Relaxed surfaces of In5Na3F12 (Im-3)

Miller indices refer to the conventional cell with roughly a = 8.6 Å. A slab's termination, or an adsorbate's site, needn't be the most stable one. Unless it was free, the lattice is the bulk crystal's, which may come from another functional.

A (530) slab (96 F, 40 In and 24 Na atoms), relaxed in r2SCAN+rVV10 with the first 60 atoms held:
160
Lattice="8.5093 0 0 -4.2547 24.8087 0 0 0 26.5173" pbc="T T F"
In 2.127 4.378 11.137
In 6.382 4.378 11.137
Na 0 16.782 11.137
Na 4.255 16.782 11.137
F 0 14.571 11.644
F 2.683 6.455 11.811
F 5.827 6.455 11.811
F -1.636 9.597 11.788
F 1.636 9.597 11.788
Na 0 1.459 11.867
In 4.255 1.459 11.867
F 0 4.514 11.866
In -2.127 13.864 11.867
In 2.127 13.864 11.867
F -2.619 18.13 11.946
F 2.619 18.13 11.946
F -1.572 21.272 11.924
F 1.572 21.272 11.924
F 4.255 23.214 11.868
F 4.255 13.157 12.09
Na 0 10.945 12.597
Na 4.255 10.945 12.597
In -2.127 23.349 12.597
In 2.127 23.349 12.597
F 4.255 8.733 13.103
F 2.619 3.76 13.247
F 5.891 3.76 13.247
F 1.572 0.618 13.27
F 6.937 0.618 13.27
In 2.127 8.026 13.326
In 6.382 8.026 13.326
F 0 17.376 13.327
Na 0 20.431 13.326
In 4.255 20.431 13.326
F 0 23.485 13.326
F -1.636 12.293 13.406
F 1.636 12.293 13.406
F 2.683 15.435 13.383
F 5.827 15.435 13.383
F 0 7.319 13.55
Na 0 5.108 14.056
Na 4.255 5.108 14.056
In -2.127 17.512 14.056
In 2.127 17.512 14.056
F 0 2.896 14.562
F -1.572 19.589 14.729
F 1.572 19.589 14.729
F -2.619 22.731 14.707
F 2.619 22.731 14.707
In 2.127 2.189 14.786
In 6.382 2.189 14.786
F -1.572 9.598 14.842
F 1.572 9.598 14.842
F 4.255 11.539 14.787
In 0 14.593 14.786
Na 4.255 14.593 14.786
F 4.255 17.648 14.785
F 2.619 6.456 14.865
F 5.891 6.456 14.865
F 4.255 1.482 15.009
In 4.255 12.351 6.986
In 0 17.542 7.503
In 2.216 6.639 7.58
In 6.293 6.639 7.58
Na 4.255 18.008 7.765
F 2.128 2.678 8.041
F 6.382 2.678 8.041
F 2.809 10.77 7.985
F 5.7 10.77 7.985
F -1.719 13.461 7.973
F 1.719 13.461 7.973
In -2.57 15.343 8.124
In 2.57 15.343 8.124
In 2.264 0.506 8.445
In 6.245 0.506 8.445
Na 4.255 3.381 8.402
F 4.255 6.023 8.419
Na 0 2.916 8.782
F 4.255 13.875 8.797
F -1.707 18.467 8.921
F 1.707 18.467 8.921
F 0 15.874 9.024
Na 0 13.403 9.202
F 0 0.631 9.332
F 1.507 5.224 9.34
F 7.002 5.224 9.34
F -2.193 21.371 9.321
F 2.193 21.371 9.321
F 2.434 8.21 9.391
F 6.075 8.21 9.391
F 0 9.971 9.445
F 4.255 1.481 9.592
Na 4.255 22.643 9.645
In 2.139 10.273 9.795
In 6.371 10.273 9.795
F 4.255 18.68 9.787
Na 0 22.547 9.811
In 0 7.328 10.407
Na 4.255 7.326 10.424
F 4.255 10.265 10.478
F -2.521 15.423 10.482
F 2.521 15.423 10.482
In -2.237 19.686 10.483
In 2.237 19.686 10.483
F 4.255 4.22 10.645
F -1.531 12.134 10.603
F 1.531 12.134 10.603
F 1.643 2.444 10.764
F 6.866 2.444 10.764
F -1.453 24.094 10.774
F 1.453 24.094 10.774
F 0 19.311 10.937
F 4.255 20.673 11.072
F 0 12.398 15.397
Na 4.255 24.205 15.449
In 2.009 11.537 15.455
In 6.5 11.537 15.455
F 0 21.55 15.625
F 2.771 3.808 15.939
F 5.739 3.808 15.939
F 0 6.364 15.939
F 2.479 13.565 15.893
F 6.03 13.565 15.893
In -2.073 21.251 16.136
In 2.073 21.251 16.136
F 1.683 0.71 16.216
F 6.827 0.71 16.216
F -1.602 16.909 16.23
F 1.602 16.909 16.23
Na 0 24.143 16.183
F 4.255 20.932 16.311
Na 0 8.573 16.356
Na 0 18.527 16.678
In 2.098 5.886 16.93
In 6.411 5.886 16.93
F 0 10.615 16.917
F 4.255 15.384 16.923
Na 4.255 18.654 16.878
F 2.264 7.974 17.234
F 6.245 7.974 17.234
F 0 14.455 17.196
Na 4.255 12.965 17.31
F -1.765 22.9 17.287
F 1.765 22.9 17.287
F 4.255 5.712 17.413
F 2.727 11.343 17.37
F 5.782 11.343 17.37
F -2.009 19.627 17.374
F 2.009 19.627 17.374
Na 4.255 3.224 17.535
F 4.255 0.991 17.899
In -2.102 15.474 17.856
In 2.102 15.474 17.856
Na 0 12.395 18.003
In 0 4.279 18.142
In 4.255 9.044 18.092
F 1.459 2.72 18.359
F 7.05 2.72 18.359
In 2.021 0.461 18.606
In 6.489 0.461 18.606

A (530) slab (96 F, 40 In and 24 Na atoms), relaxed in r2SCAN+rVV10 with the first 76 atoms held:
160
Lattice="8.5093 0 0 -4.2547 24.8087 0 0 0 28.1773" pbc="T T F"
F 0 21.867 11.565
F 2.683 13.752 11.732
F 5.827 13.752 11.732
F -1.636 16.894 11.709
F 1.636 16.894 11.709
F 2.683 3.76 11.844
F 5.827 3.76 11.844
F 0 5.702 11.789
Na 0 8.756 11.788
In 4.255 8.756 11.788
F 0 11.81 11.787
In -2.127 21.16 11.788
In 2.127 21.16 11.788
F 1.636 0.618 11.867
F 6.873 0.618 11.867
F 4.255 20.453 12.011
In 2.127 5.837 12.518
In 6.382 5.837 12.518
Na 0 18.242 12.518
Na 4.255 18.242 12.518
F 4.255 16.03 13.024
In 0 2.919 13.247
Na 4.255 2.919 13.247
F 4.255 5.973 13.247
F 1.572 7.914 13.191
F 6.937 7.914 13.191
F 2.619 11.056 13.168
F 5.891 11.056 13.168
In -2.127 15.323 13.247
In 2.127 15.323 13.247
F 0 24.673 13.248
F -1.636 19.59 13.326
F 1.636 19.59 13.326
F -2.683 22.732 13.304
F 2.683 22.732 13.304
F 0 14.616 13.471
In 2.127 0 13.977
In 6.382 0 13.977
Na 0 12.404 13.977
Na 4.255 12.404 13.977
F 0 10.193 14.483
F 1.636 5.219 14.628
F 6.873 5.219 14.628
F 0 0.136 14.706
F 2.683 2.077 14.65
F 5.827 2.077 14.65
In 2.127 9.486 14.707
In 6.382 9.486 14.707
F 4.255 18.836 14.707
In 0 21.89 14.707
Na 4.255 21.89 14.707
F 2.619 13.752 14.786
F 5.891 13.752 14.786
F -1.572 16.894 14.763
F 1.572 16.894 14.763
F 4.255 8.779 14.93
Na 0 6.567 15.436
Na 4.255 6.567 15.436
In -2.127 18.971 15.436
In 2.127 18.971 15.436
F 4.255 4.355 15.943
F -2.683 21.048 16.11
F 2.683 21.048 16.11
F -1.636 24.19 16.087
F 1.636 24.19 16.087
In 2.127 3.648 16.166
In 6.382 3.648 16.166
F 1.636 7.915 16.245
F 6.873 7.915 16.245
F 2.683 11.057 16.222
F 5.827 11.057 16.222
F 0 12.998 16.167
Na 0 16.053 16.166
In 4.255 16.053 16.166
F 0 19.107 16.165
F 0 2.941 16.389
In 4.255 0.294 7.303
Na 0 0.384 7.557
In -2.025 22.784 7.862
In 2.025 22.784 7.862
F -1.778 20.786 8.251
F 1.778 20.786 8.251
F 4.255 23.117 8.33
In 4.255 18.992 8.891
F 1.519 0.8 9.053
F 6.991 0.8 9.053
F -2.484 14.887 9.126
F 2.484 14.887 9.126
Na 0 19.758 9.056
F 0 23.68 9.068
F 2.155 3.795 9.168
F 6.355 3.795 9.168
In -1.687 16.809 9.385
In 1.687 16.809 9.385
In 0 13.184 9.568
Na 0 4.824 9.652
Na 4.255 5.062 9.724
F 0 15.204 10.128
In 2.136 2.176 10.437
In 6.373 2.176 10.437
Na 4.255 14.829 10.371
F 4.255 17.29 10.397
F -2.451 22.66 10.403
F 2.451 22.66 10.403
Na 4.255 24.061 10.49
F 4.255 1.638 10.554
F 2.693 6.391 10.612
F 5.816 6.391 10.612
F 0 2.771 10.703
F -1.56 19.561 10.714
F 1.56 19.561 10.714
In 2.132 11.725 10.833
In 6.378 11.725 10.833
F 1.917 9.625 10.911
F 6.593 9.625 10.911
F 4.255 11.212 10.863
Na 0 24.039 11.129
In -2.134 13.037 16.785
In 2.134 13.037 16.785
F 0 21.722 16.881
Na 0 0.377 16.985
F -2.873 17.973 17.038
F 2.873 17.973 17.038
Na 4.255 0.606 17.14
F 4.255 13.317 17.073
F -1.807 15.019 17.062
F 1.807 15.019 17.062
F 4.255 22.979 17.22
F 1.714 5.246 17.299
F 6.796 5.246 17.299
F 2.583 2.13 17.384
F 5.926 2.13 17.384
F 4.255 7.358 17.527
Na 4.255 9.687 17.618
In 0 9.324 17.727
In -2.086 22.386 17.998
In 2.086 22.386 17.998
F 0 16.95 18.321
F 4.255 15.839 18.376
Na 4.255 19.39 18.392
F 0 7.403 18.506
F 2.162 9.325 18.512
F 6.347 9.325 18.512
F -1.49 12.258 18.528
F 1.49 12.258 18.528
Na 0 19.402 18.47
F -2.135 20.25 18.58
F 2.135 20.25 18.58
In 2.385 6.829 18.962
In 6.125 6.829 18.962
F 4.255 11.445 19.097
Na 4.255 13.824 19.522
In -2.139 16.696 19.46
In 2.139 16.696 19.46
F 0 10.259 19.639
Na 0 13.673 19.616
F -2.058 14.545 19.865
F 2.058 14.545 19.865
In 2.257 10.79 20.308
In 6.252 10.79 20.308

A (100) slab (36 F, 15 In and 9 Na atoms), relaxed in r2SCAN+rVV10 with the first 28 atoms held:
60
Lattice="8.5093 0 0 0 8.5093 0 0 0 27.6479" pbc="T T F"
F 1.636 0 11.665
F 6.873 0 11.665
F 4.255 1.572 11.729
F 4.255 6.937 11.729
In 2.127 2.127 12.22
In 6.382 2.127 12.22
In 2.127 6.382 12.22
In 6.382 6.382 12.22
F 0 2.683 12.711
F 0 5.827 12.711
F 2.619 4.255 12.775
F 5.891 4.255 12.775
In 0 0 14.347
Na 4.255 0 14.347
F 2.683 1.636 14.347
F 5.827 1.636 14.347
Na 0 4.255 14.347
Na 4.255 4.255 14.347
F 2.683 6.873 14.347
F 5.827 6.873 14.347
F 2.619 4.255 15.919
F 5.891 4.255 15.919
F 0 2.683 15.983
F 0 5.827 15.983
In 2.127 2.127 16.475
In 6.382 2.127 16.475
In 2.127 6.382 16.475
In 6.382 6.382 16.475
In 2.191 7.167 7.159
F 5.607 4.09 7.628
In 6.321 6.397 7.723
In 2.173 2.435 7.911
F 8.267 3.137 8.028
In 6.398 2.377 8.399
F 7.178 0.505 8.515
F 4.553 1.539 8.599
F 4.153 6.83 8.556
F 1.919 0.3 8.731
F 1.363 5.995 8.888
In 3.42 4.92 9.746
Na 0.038 4.464 9.935
Na 0.103 8.05 9.946
Na 3.841 0.013 10.067
F 6.968 6.122 10.14
F 1.57 2.76 10.271
F 6.717 3.129 10.308
F 4.271 1.752 16.643
F 4.23 6.73 16.686
F 6.928 0.069 16.801
F 1.58 8.498 16.759
F 1.587 2.769 18.36
F 6.717 2.819 18.36
F 1.443 6.034 18.373
F 7.072 6.126 18.402
Na 8.44 4.31 18.536
Na 0.083 7.827 18.651
F 8.293 0.92 20.002
F 3.796 1.291 19.974
Na 6.023 1.405 19.955
In 1.867 2.069 20.644

A (301) slab (48 F, 20 In and 12 Na atoms), relaxed in r2SCAN+rVV10 with the first 35 atoms held:
80
Lattice="8.5093 0 0 4.2547 13.4544 0 0 0 26.2252" pbc="T T F"
F 8.509 0.371 11.384
F 6.937 9.211 11.571
F 10.081 9.211 11.571
F 4.255 4.718 11.797
F 2.619 1.843 11.942
F 5.891 1.843 11.942
In 2.127 4.036 12.088
In 6.382 4.036 12.088
In 4.255 10.764 12.088
Na 8.509 10.764 12.088
F 6.873 6.23 12.234
F 10.145 6.23 12.234
F 8.509 3.354 12.379
F 6.937 12.316 12.605
F 10.081 12.316 12.605
F 4.255 7.701 12.792
Na 4.255 1.345 13.433
Na 8.509 1.345 13.433
In 6.382 8.073 13.433
In 10.637 8.073 13.433
F 8.509 8.444 14.075
F 2.683 3.83 14.262
F 5.827 3.83 14.262
F 4.255 12.791 14.488
F 5.891 9.915 14.633
F 11.128 9.915 14.633
Na 4.255 5.382 14.779
In 8.509 5.382 14.779
In 6.382 12.109 14.779
In 10.637 12.109 14.779
F 2.619 0.848 14.925
F 5.891 0.848 14.925
F 8.509 11.427 15.069
F 2.683 6.934 15.296
F 5.827 6.934 15.296
In 1.94 5.64 8.082
In 6.57 5.645 8.073
In 6.274 9.568 8.844
In 10.745 9.56 8.842
In 4.277 3.07 8.868
F 4.253 5.308 9.023
F 6.844 1.229 9.24
F 1.67 1.226 9.255
Na 8.511 2.813 9.303
F 8.503 5.495 9.311
F 8.511 9.475 9.377
F 6.326 7.279 9.523
F 10.69 7.273 9.534
F 6.501 3.855 10.047
F 1.99 3.87 10.061
F 5.775 11.653 10.336
F 11.231 11.653 10.333
Na 4.258 7.023 10.501
Na 8.503 7.495 10.504
F 4.256 9.291 10.491
F 8.512 13.32 10.561
In 2.134 0.061 10.799
In 6.381 0.067 10.787
F 8.322 2.408 15.405
In 6.242 2.653 16.048
Na 7.91 9.356 15.982
In 2.063 2.625 16.068
Na 4.303 8.441 16.136
F 8.385 7.152 16.516
F 4.247 3.203 16.662
F 11.132 12.114 16.732
F 6.912 4.441 16.921
F 6.026 11.949 16.86
F 1.532 4.382 17.24
F 6.105 8.974 17.423
Na 12.733 13.435 17.365
F 4.489 6.662 17.615
F 1.33 1.689 17.818
F 6.915 1.725 17.752
Na 3.484 4.879 18.013
F 8.706 9.594 18.026
In 6.576 6.806 18.114
In 9.75 7.625 18.231
Na 8.37 3.347 18.276
In 6.787 10.65 18.779

A (310) slab (48 F, 20 In and 12 Na atoms), relaxed in r2SCAN+rVV10 with the first 34 atoms held:
80
Lattice="8.5093 0 0 -4.2547 13.4544 0 0 0 25.9549" pbc="T T F"
F 0 7.782 10.764
F -2.619 13.308 10.949
F 2.619 13.308 10.949
F 2.683 5.899 11.24
F 5.827 5.899 11.24
Na 0 1.345 11.446
Na 4.255 1.345 11.446
In -2.127 8.073 11.446
In 2.127 8.073 11.446
F -1.572 10.246 11.653
F 1.572 10.246 11.653
F 1.636 2.837 11.943
F 6.873 2.837 11.943
F 4.255 8.363 12.128
F 0 12.751 12.42
In 0 5.382 12.792
Na 4.255 5.382 12.792
In -2.127 12.109 12.792
In 2.127 12.109 12.792
F 4.255 11.467 13.163
F 4.255 2.4 13.455
F -1.636 7.927 13.64
F 1.636 7.927 13.64
F 1.572 0.517 13.931
F 6.937 0.517 13.931
In 2.127 2.691 14.137
In 6.382 2.691 14.137
Na 0 9.418 14.137
Na 4.255 9.418 14.137
F 2.683 4.864 14.344
F 5.827 4.864 14.344
F -1.636 10.909 14.634
F 1.636 10.909 14.634
F 0 2.981 14.819
Na 0 1.79 7.821
In -1.741 13.399 8.05
In 1.741 13.399 8.05
F 4.255 13.172 8.513
F 2.286 5.294 8.59
F 6.223 5.294 8.59
Na 4.255 6.723 8.82
Na 0 6.615 8.857
F -1.876 11.423 8.858
F 1.876 11.423 8.858
F 1.554 2.413 9.204
F 6.956 2.413 9.204
F -2.532 8.009 9.447
F 2.532 8.009 9.447
F 4.255 0.073 9.592
In 4.255 11.311 9.759
Na 0 11.203 10.067
In 2.137 4.066 10.202
In 6.372 4.066 10.202
F 0 4.72 10.245
F 4.255 3.587 10.544
F 4.255 7.123 14.989
F 0 6.093 15.373
In 2.129 6.681 15.399
In 6.381 6.681 15.399
Na 0 0.119 15.633
In 0 13.18 15.599
F 4.255 10.178 16.144
F 2.628 2.588 16.177
F 5.882 2.588 16.177
F -1.833 8.423 16.353
F 1.833 8.423 16.353
F -2.38 12.985 16.746
F 2.38 12.985 16.746
Na 4.255 4.059 16.828
Na 0 3.978 16.853
F 0 11.254 16.864
F 2.329 5.399 16.961
F 6.18 5.399 16.961
F 0 1.75 17.204
In -2.142 10.836 17.41
In 2.142 10.836 17.41
F 4.255 0.66 17.608
In 4.255 8.629 17.913
In 2.084 1.309 18.274
In 6.425 1.309 18.274
